Relaxed crystal structures

Ba3ScInN4 (Pmm2), relaxed in r2SCAN:
{"group": "Pmm2", "cell": {"a": 4.253, "b": 7.8, "c": 25.453}, "sites": [["Ba", "1a", 0, 0, 0], ["Ba", "1a", 0, 0, 0.165], ["Ba", "1a", 0, 0, 0.368], ["Ba", "1a", 0, 0, 0.6273], ["Ba", "1b", 0, 0.5, 0.1789], ["Ba", "1b", 0, 0.5, 0.3648], ["Ba", "1b", 0, 0.5, 0.6264], ["Ba", "1b", 0, 0.5, 0.9901], ["Ba", "2h", 0.5, 0.249, 0.842], ["Ba", "2h", 0.5, 0.2507, 0.5143], ["Sc", "1a", 0, 0, 0.7589], ["Sc", "1b", 0, 0.5, 0.7553], ["Sc", "2h", 0.5, 0.2486, 0.7073], ["In", "2h", 0.5, 0.2247, 0.2691], ["In", "2h", 0.5, 0.2905, 0.0795], ["N", "1a", 0, 0, 0.4742], ["N", "1a", 0, 0, 0.523], ["N", "1a", 0, 0, 0.8456], ["N", "1a", 0, 0, 0.8947], ["N", "1b", 0, 0.5, 0.4725], ["N", "1b", 0, 0.5, 0.5215], ["N", "1b", 0, 0.5, 0.8398], ["N", "1b", 0, 0.5, 0.8887], ["N", "1c", 0.5, 0, 0.7547], ["N", "1d", 0.5, 0.5, 0.7477], ["N", "2g", 0, 0.2466, 0.7233], ["N", "2h", 0.5, 0.2482, 0.3488], ["N", "2h", 0.5, 0.2491, 0.6226]]}

Ba3ScInN4 (Pnna), relaxed in r2SCAN:
{"group": "Pnna", "cell": {"a": 6.466, "b": 10.94, "c": 10.347}, "sites": [["Ba", "4c", 0.25, 0, 0.5961], ["Ba", "8e", 0.1134, 0.3432, 0.5826], ["Sc", "4c", 0.25, 0, 0.2655], ["In", "4d", 0.1526, 0.25, 0.25], ["N", "8e", 0.37, 0.1408, 0.3784], ["N", "8e", 0.0098, 0.0892, 0.1604]]}

Ba3Sc2N4 (Pnna), relaxed in r2SCAN:
{"group": "Pnna", "cell": {"a": 6.43, "b": 11.098, "c": 10.341}, "sites": [["Ba", "4c", 0.25, 0, 0.5905], ["Ba", "8e", 0.1179, 0.3437, 0.5846], ["Sc", "4c", 0.25, 0, 0.2605], ["Sc", "4d", 0.1602, 0.25, 0.25], ["N", "8e", 0.3602, 0.1441, 0.371], ["N", "8e", 0.0167, 0.099, 0.1617]]}

Ba3ScInN4 (P4/nmm), relaxed in r2SCAN:
{"group": "P4/nmm", "origin": 2, "cell": {"a": 4.175, "c": 21.841}, "sites": [["N", "2a", 0.75, 0.25, 0], ["Sc", "2c", 0.25, 0.25, 0.0315], ["N", "2c", 0.25, 0.25, 0.1279], ["Ba", "2c", 0.75, 0.75, 0.1187], ["Ba", "2c", 0.25, 0.25, 0.2381], ["N", "2c", 0.75, 0.75, 0.2531], ["In", "2c", 0.75, 0.75, 0.3435], ["N", "2c", 0.75, 0.75, 0.4367], ["Ba", "2c", 0.25, 0.25, 0.4426]]}

KBaLaScInN4 (P4/nmm), relaxed in r2SCAN:
{"group": "P4/nmm", "origin": 2, "cell": {"a": 4.019, "c": 21.826}, "sites": [["N", "2a", 0.75, 0.25, 0], ["Sc", "2c", 0.25, 0.25, 0.0321], ["N", "2c", 0.25, 0.25, 0.1274], ["La", "2c", 0.75, 0.75, 0.1369], ["K", "2c", 0.25, 0.25, 0.2471], ["N", "2c", 0.75, 0.75, 0.2462], ["In", "2c", 0.75, 0.75, 0.3369], ["N", "2c", 0.75, 0.75, 0.4311], ["Ba", "2c", 0.25, 0.25, 0.4425]]}

Ba3ScInN4 (P21/c), relaxed in r2SCAN:
{"group": "P2_1/n", "cell": {"a": 11.962, "b": 9.519, "c": 6.35, "beta": 92.89}, "sites": [["Ba", "4e", 0.1142, 0.1507, 0.5709], ["Ba", "4e", 0.8836, 0.1377, 0.9331], ["Ba", "4e", 0.0012, 0.3988, 0.2417], ["Sc", "4e", 0.2884, 0.1208, 0.0819], ["In", "4e", 0.7125, 0.1137, 0.4163], ["N", "4e", 0.1214, 0.1862, 0.0134], ["N", "4e", 0.882, 0.1976, 0.4961], ["N", "4e", 0.3266, 0.0762, 0.4043], ["N", "4e", 0.6717, 0.0654, 0.0835]]}

Ba3ScInN4 (P21/m), relaxed in r2SCAN:
{"group": "P2_1/m", "cell": {"a": 3.977, "b": 4.307, "c": 23.219, "beta": 93.42}, "sites": [["N", "2e", 0.7453, 0.25, -0.0094], ["Sc", "2e", 0.2608, 0.25, 0.0301], ["N", "2e", 0.3182, 0.25, 0.1227], ["Ba", "2e", 0.7693, 0.75, 0.1102], ["Ba", "2e", 0.26, 0.25, 0.2251], ["N", "2e", 0.7872, 0.75, 0.2471], ["N", "2e", 0.5961, 0.75, 0.2879], ["Ba", "2e", 1.1459, 0.75, 0.3667], ["In", "2e", 0.7006, 0.25, 0.4669]]}

Ba3ScInN4 (P-1), relaxed in r2SCAN:
{"group": "P-1", "cell": {"a": 4.457, "b": 4.425, "c": 85.811, "alpha": 93.02, "beta": 88.78, "gamma": 93.84}, "sites": [["Sc", "2i", 0.2457, 0.0142, 0.0129], ["Sc", "2i", 0.7448, 0.5125, 0.0138], ["N", "2i", 0.7465, 0.0101, 0.0124], ["N", "2i", 0.2445, 0.5153, 0.0136], ["Sc", "2i", 0.7459, 0.0292, 0.0443], ["Sc", "2i", 0.2347, 0.5429, 0.0376], ["N", "2i", 0.2382, 0.0444, 0.0411], ["N", "2i", 0.7344, 0.5355, 0.0398], ["N", "2i", 0.739, 0.0587, 0.0721], ["Ba", "2i", 0.3052, 0.383, 0.0705], ["Ba", "2i", 0.8036, -0.1197, 0.0976], ["In", "2i", 0.3026, 0.3905, 0.1223], ["Ba", "2i", 0.798, -0.0919, 0.1446], ["In", "2i", 0.2895, 0.4317, 0.1676], ["Ba", "2i", 0.7808, -0.0429, 0.1929], ["In", "2i", 0.272, 0.4825, 0.2183], ["Ba", "2i", 0.7635, 0.006, 0.2413], ["In", "2i", 0.2605, 0.5261, 0.2637], ["Ba", "2i", 0.7619, 0.0471, 0.2878], ["N", "2i", 0.9192, 0.0507, 0.3146], ["Ba", "2i", 0.2601, 0.579, 0.3169], ["Ba", "2i", 0.7959, 0.083, 0.3464], ["N", "2i", 0.3926, 0.4941, 0.3489], ["N", "2i", 0.1965, 0.6788, 0.3493], ["Ba", "2i", 0.2903, 0.6332, 0.3819], ["N", "2i", 0.8852, 0.0406, 0.382], ["N", "2i", 0.6964, 0.2294, 0.3822], ["Ba", "2i", 0.7785, 0.1669, 0.4158], ["N", "2i", 0.3736, 0.5716, 0.4158], ["N", "2i", 0.1831, 0.7621, 0.4158], ["Ba", "2i", 0.2674, 0.7001, 0.4495], ["N", "2i", 0.863, 0.105, 0.4495], ["N", "2i", 0.6718, 0.2952, 0.4495], ["Ba", "2i", 0.7558, 0.2334, 0.4832], ["N", "2i", 0.3514, 0.6384, 0.4832], ["N", "2i", 0.1602, 0.8285, 0.4832]]}

Ba3ScInN4 (C2/c), relaxed in r2SCAN:
{"group": "C2/c", "cell": {"a": 4.449, "b": 178.836, "c": 4.45, "beta": 93.76}, "sites": [["Ba", "4e", 1, 0.0361, 0.25], ["Ba", "4e", 1, 0.058, 0.25], ["Ba", "4e", 1, 0.0801, 0.25], ["Ba", "4e", 1, 0.162, 0.25], ["Ba", "4e", 1, 0.1937, 0.25], ["Ba", "4e", 1, 0.2258, 0.25], ["Ba", "4e", 1, 0.2581, 0.25], ["Ba", "4e", 1, 0.2903, 0.25], ["Ba", "4e", 1, 0.3225, 0.25], ["Ba", "4e", 1, 0.3544, 0.25], ["Ba", "4e", 1, 0.3765, 0.25], ["Ba", "4e", 1, 0.3987, 0.25], ["Sc", "4e", 1, 0.0062, 0.25], ["Sc", "4e", 1, 0.4937, 0.25], ["Sc", "4e", 1, 0.5185, 0.25], ["Sc", "4e", 1, 0.9816, 0.25], ["In", "4e", 1, 0.112, 0.25], ["In", "4e", 1, 0.1353, 0.25], ["In", "4e", 1, 0.431, 0.25], ["In", "4e", 1, 0.453, 0.25], ["N", "4e", 1, 0.0196, 0.25], ["N", "4e", 1, 0.4813, 0.25], ["N", "4e", 1, 0.5064, 0.25], ["N", "4e", 1, 0.9936, 0.25], ["N", "8f", 0.0952, 0.1775, 0.1547], ["N", "8f", 0.0952, 0.2097, 0.1547], ["N", "8f", 0.0952, 0.2419, 0.1547], ["N", "8f", 0.0952, 0.2742, 0.1547], ["N", "8f", 0.0952, 0.3064, 0.1548], ["N", "8f", 0.0957, 0.3387, 0.1543]]}

Ba3ScInN4 (P-1), relaxed in r2SCAN:
{"group": "P-1", "cell": {"a": 6.061, "b": 6.501, "c": 89.194, "alpha": 88.95, "beta": 92.92, "gamma": 90}, "sites": [["Ba", "2i", 0.0153, 0.9322, 0.8537], ["Ba", "2i", 0.0182, 0.067, 0.191], ["Ba", "2i", 0.0485, 0.9125, 0.8979], ["Ba", "2i", 0.0498, 0.5589, 0.2334], ["Ba", "2i", 0.0723, 0.3954, 0.9298], ["Ba", "2i", 0.0835, 0.5434, 0.2783], ["Ba", "2i", 0.1168, 0.5364, 0.3227], ["Ba", "2i", 0.1415, 0.0345, 0.3556], ["Ba", "2i", 0.1649, 0.5281, 0.3868], ["Ba", "2i", 0.1893, 0.0204, 0.4193], ["Ba", "2i", 0.2135, 0.5123, 0.4515], ["Ba", "2i", 0.2379, 0.0041, 0.4838], ["Ba", "2i", 0.2621, 0.4959, 0.5162], ["Ba", "2i", 0.2865, 0.9876, 0.5485], ["Ba", "2i", 0.3107, 0.4794, 0.5807], ["Ba", "2i", 0.3351, 0.9707, 0.6132], ["Ba", "2i", 0.3585, 0.4613, 0.6444], ["Ba", "2i", 0.3832, 0.9467, 0.6774], ["Ba", "2i", 0.4165, 0.9312, 0.7217], ["Ba", "2i", 0.4277, 0.1106, 0.0702], ["Ba", "2i", 0.4502, 0.9241, 0.7666], ["Ba", "2i", 0.4516, 0.6119, 0.1021], ["Ba", "2i", 0.4818, 0.412, 0.809], ["Ba", "2i", 0.4847, 0.6082, 0.1463], ["Sc", "2i", 0.097, 0.1286, 0.9625], ["Sc", "2i", 0.097, 0.6402, 0.9626], ["Sc", "2i", 0.1334, 0.6222, 0.0127], ["Sc", "2i", 0.1354, 0.1214, 0.0127], ["Sc", "2i", 0.3644, 0.3782, 0.9873], ["Sc", "2i", 0.3663, 0.8781, 0.9873], ["Sc", "2i", 0.4029, 0.3714, 0.0373], ["Sc", "2i", 0.4031, 0.8597, 0.0374], ["In", "2i", 0.0016, 0.5525, 0.1689], ["In", "2i", 0.0324, 0.4413, 0.8765], ["In", "2i", 0.0661, 0.0394, 0.255], ["In", "2i", 0.1012, 0.028, 0.3019], ["In", "2i", 0.3988, 0.4278, 0.6981], ["In", "2i", 0.4339, 0.4156, 0.7449], ["In", "2i", 0.4675, 0.13, 0.1233], ["In", "2i", 0.4983, 0.8873, 0.8309], ["N", "2i", 0.0717, 0.8018, 0.929], ["N", "2i", 0.0719, 0.9905, 0.9291], ["N", "2i", 0.1151, 0.6301, 0.9872], ["N", "2i", 0.1158, 0.1263, 0.9872], ["N", "2i", 0.1404, 0.4389, 0.3542], ["N", "2i", 0.1404, 0.6303, 0.3542], ["N", "2i", 0.1485, 0.6155, 0.0377], ["N", "2i", 0.1583, 0.1155, 0.0377], ["N", "2i", 0.1649, 0.1233, 0.3868], ["N", "2i", 0.1649, 0.9329, 0.3868], ["N", "2i", 0.1892, 0.4254, 0.4191], ["N", "2i", 0.1892, 0.6156, 0.4191], ["N", "2i", 0.2134, 0.1075, 0.4515], ["N", "2i", 0.2134, 0.9171, 0.4515], ["N", "2i", 0.2379, 0.4089, 0.4838], ["N", "2i", 0.2379, 0.5993, 0.4838], ["N", "2i", 0.2621, 0.0911, 0.5162], ["N", "2i", 0.2621, 0.9007, 0.5162], ["N", "2i", 0.2866, 0.3924, 0.5485], ["N", "2i", 0.2866, 0.5828, 0.5485], ["N", "2i", 0.3108, 0.0745, 0.5809], ["N", "2i", 0.3108, 0.8842, 0.5809], ["N", "2i", 0.3351, 0.3755, 0.6132], ["N", "2i", 0.3351, 0.566, 0.6132], ["N", "2i", 0.3419, 0.3847, 0.9623], ["N", "2i", 0.3517, 0.8843, 0.9623], ["N", "2i", 0.3596, 0.0564, 0.6458], ["N", "2i", 0.3595, 0.865, 0.6458], ["N", "2i", 0.3842, 0.3736, 0.0128], ["N", "2i", 0.3849, 0.8699, 0.0128], ["N", "2i", 0.4283, 0.5165, 0.0711], ["N", "2i", 0.4283, 0.7054, 0.0709]]}

Ba3ScInN4 (P-1), relaxed in r2SCAN:
{"group": "P-1", "cell": {"a": 6.459, "b": 11.057, "c": 10.295, "alpha": 89.14, "beta": 90.23, "gamma": 90.25}, "sites": [["Ba", "2i", 0.2478, 0.006, 0.5952], ["Ba", "2i", 0.2503, 0.4988, 0.9055], ["Ba", "2i", 0.1092, 0.3468, 0.5891], ["Ba", "2i", 0.3833, 0.6624, 0.5793], ["Ba", "2i", 0.1167, 0.1574, 0.9195], ["Ba", "2i", 0.3813, 0.8454, 0.9151], ["Sc", "2i", 0.2514, -0.0032, 0.2654], ["Sc", "2i", 0.1593, 0.2483, 0.251], ["In", "2i", 0.2492, 0.4957, 0.2335], ["In", "2i", 0.3504, 0.751, 0.2476], ["N", "2i", 0.358, 0.1432, 0.373], ["N", "2i", 0.1408, 0.8551, 0.3829], ["N", "2i", 0.3656, 0.3442, 0.1219], ["N", "2i", 0.1235, 0.6473, 0.1211], ["N", "2i", 0.0183, 0.0957, 0.166], ["N", "2i", 0.4934, 0.9128, 0.1602], ["N", "2i", 0.0033, 0.3975, 0.3391], ["N", "2i", 0.5035, 0.592, 0.3339]]}

Ba3ScInN4 (C2/c), relaxed in r2SCAN:
{"group": "C2/c", "cell": {"a": 4.428, "b": 89.106, "c": 4.439, "beta": 93.79}, "sites": [["Ba", "4e", 0, 0.0491, 0.25], ["Ba", "4e", 0, 0.0931, 0.25], ["Ba", "4e", 0, 0.1373, 0.25], ["Ba", "4e", 0, 0.2015, 0.25], ["Ba", "4e", 0, 0.266, 0.25], ["Ba", "4e", 0, 0.3299, 0.25], ["Sc", "4e", 0, 0.5121, 0.25], ["Sc", "4e", 0, 0.9879, 0.25], ["In", "4e", 0, 0.3835, 0.25], ["In", "4e", 0, 0.43, 0.25], ["N", "4e", 0, 0.0135, 0.25], ["N", "4e", 0, 0.4887, 0.25], ["N", "8f", 0.0952, 0.2984, 0.1547], ["N", "8f", 0.0961, 0.1687, 0.1538], ["N", "8f", 0.0956, 0.2334, 0.1543]]}

Ba3ScInN4 (Pnna), relaxed in r2SCAN+rVV10:
{"group": "Pnna", "cell": {"a": 6.447, "b": 10.878, "c": 10.275}, "sites": [["Ba", "4c", 0.25, 0, 0.5979], ["Ba", "8e", 0.1133, 0.3427, 0.5819], ["Sc", "4c", 0.25, 0, 0.2667], ["In", "4d", 0.1495, 0.25, 0.25], ["N", "8e", 0.3663, 0.1421, 0.3808], ["N", "8e", 0.0076, 0.0877, 0.1613]]}

Ba3ScInN4 (C2/c), relaxed in r2SCAN+rVV10:
{"group": "C2/c", "cell": {"a": 4.436, "b": 172.412, "c": 4.437, "beta": 93.92}, "sites": [["Ba", "4e", 0, 0.0371, 0.25], ["Ba", "4e", 0, 0.0595, 0.25], ["Ba", "4e", 0, 0.0818, 0.25], ["Ba", "4e", 0, 0.1145, 0.25], ["Ba", "4e", 0, 0.1472, 0.25], ["Ba", "4e", 0, 0.2257, 0.25], ["Ba", "4e", 0, 0.2583, 0.25], ["Ba", "4e", 0, 0.2911, 0.25], ["Ba", "4e", 0, 0.3136, 0.25], ["Ba", "4e", 0, 0.3361, 0.25], ["Ba", "4e", 0, 0.3688, 0.25], ["Ba", "4e", 0, 0.4015, 0.25], ["Sc", "4e", 0, 0.0064, 0.25], ["Sc", "4e", 0, 0.4935, 0.25], ["Sc", "4e", 0, 0.5191, 0.25], ["Sc", "4e", 0, 0.9809, 0.25], ["In", "4e", 0, 0.1745, 0.25], ["In", "4e", 0, 0.1983, 0.25], ["In", "4e", 0, 0.429, 0.25], ["In", "4e", 0, 0.4517, 0.25], ["N", "4e", 0, 0.0204, 0.25], ["N", "4e", 0, 0.4807, 0.25], ["N", "4e", 0, 0.5067, 0.25], ["N", "4e", 0, 0.9934, 0.25], ["N", "8f", 0.0953, 0.1311, 0.1547], ["N", "8f", 0.0954, 0.2418, 0.1546], ["N", "8f", 0.0954, 0.3854, 0.1547], ["N", "8f", 0.0961, 0.0979, 0.1539], ["N", "8f", 0.096, 0.2749, 0.1541], ["N", "8f", 0.096, 0.3522, 0.1541]]}

Ba3ScInN4 (P21/m), relaxed in r2SCAN:
{"group": "P2_1/m", "cell": {"a": 8.198, "b": 3.989, "c": 25.361, "beta": 99.23}, "sites": [["Ba", "2e", 0.0918, 0.25, 0.4299], ["Ba", "2e", 0.2051, 0.25, 0.6946], ["Ba", "2e", 0.3029, 0.25, 0.8861], ["Ba", "2e", 0.5979, 0.25, 0.441], ["Ba", "2e", 0.7572, 0.25, 0.7019], ["Ba", "2e", 0.778, 0.25, 0.8709], ["Sc", "2e", 0.4126, 0.25, 0.0323], ["Sc", "2e", 0.8969, 0.25, 0.0221], ["In", "2e", 0.5322, 0.25, 0.2052], ["In", "2e", 0.9473, 0.25, 0.2126], ["N", "2e", 0.0166, 0.25, 0.3002], ["N", "2e", 0.0294, 0.25, 0.9576], ["N", "2e", 0.1461, 0.25, 0.5382], ["N", "2e", 0.1716, 0.25, 0.5884], ["N", "2e", 0.4537, 0.25, 0.1133], ["N", "2e", 0.6391, 0.25, 0.0008], ["N", "2e", 0.6435, 0.25, 0.5456], ["N", "2e", 0.6655, 0.25, 0.5959]]}

Ba3InN3 (P4/nmm), relaxed in r2SCAN:
{"group": "P4/nmm", "origin": 2, "cell": {"a": 4.099, "c": 21.783}, "sites": [["Ba", "2c", 0.25, 0.25, 0.0588], ["N", "2c", 0.75, 0.75, 0.0667], ["In", "2c", 0.75, 0.75, 0.162], ["Ba", "2c", 0.25, 0.25, 0.2704], ["N", "2c", 0.25, 0.25, 0.3904], ["N", "2c", 0.25, 0.25, 0.4484], ["Ba", "2c", 0.75, 0.75, 0.4301]]}

Ba3InN3 (P21/m), relaxed in r2SCAN:
{"group": "P2_1/m", "cell": {"a": 8.206, "b": 3.942, "c": 22.864, "beta": 100.36}, "sites": [["Ba", "2e", 0.1594, 0.75, 0.0568], ["Ba", "2e", 0.7137, 0.75, 0.0867], ["N", "2e", 0.9335, 0.25, 0.0686], ["In", "2e", 0.0285, 0.25, 0.1673], ["In", "2e", 0.4272, 0.25, 0.1773], ["N", "2e", 0.5041, 0.25, 0.2754], ["Ba", "2e", 0.2829, 0.75, 0.2829], ["Ba", "2e", 0.7301, 0.75, 0.2744], ["Ba", "2e", 0.5872, 0.25, 0.4224], ["Ba", "2e", 0.0939, 0.25, 0.434], ["N", "2e", 0.3517, 0.75, 0.4571], ["N", "2e", 0.3224, 0.75, 0.4012], ["N", "2e", 0.8528, 0.75, 0.4492], ["N", "2e", 0.8277, 0.75, 0.3931]]}

Ba3ScInN4 (P21/m), relaxed in r2SCAN+rVV10:
{"group": "P2_1/m", "cell": {"a": 8.146, "b": 3.974, "c": 25.193, "beta": 99.19}, "sites": [["Ba", "2e", 0.0918, 0.25, 0.429], ["Ba", "2e", 0.2076, 0.25, 0.6944], ["Ba", "2e", 0.3044, 0.25, 0.8865], ["Ba", "2e", 0.5982, 0.25, 0.4408], ["Ba", "2e", 0.7565, 0.25, 0.7024], ["Ba", "2e", 0.7797, 0.25, 0.8703], ["Sc", "2e", 0.4102, 0.25, 0.0321], ["Sc", "2e", 0.8977, 0.25, 0.0228], ["In", "2e", 0.5315, 0.25, 0.2056], ["In", "2e", 0.9452, 0.25, 0.2127], ["N", "2e", 0.0158, 0.25, 0.3008], ["N", "2e", 0.0287, 0.25, 0.9572], ["N", "2e", 0.1455, 0.25, 0.5376], ["N", "2e", 0.1713, 0.25, 0.5881], ["N", "2e", 0.452, 0.25, 0.1136], ["N", "2e", 0.6393, 0.25, 0.0015], ["N", "2e", 0.6434, 0.25, 0.5457], ["N", "2e", 0.6648, 0.25, 0.5964]]}
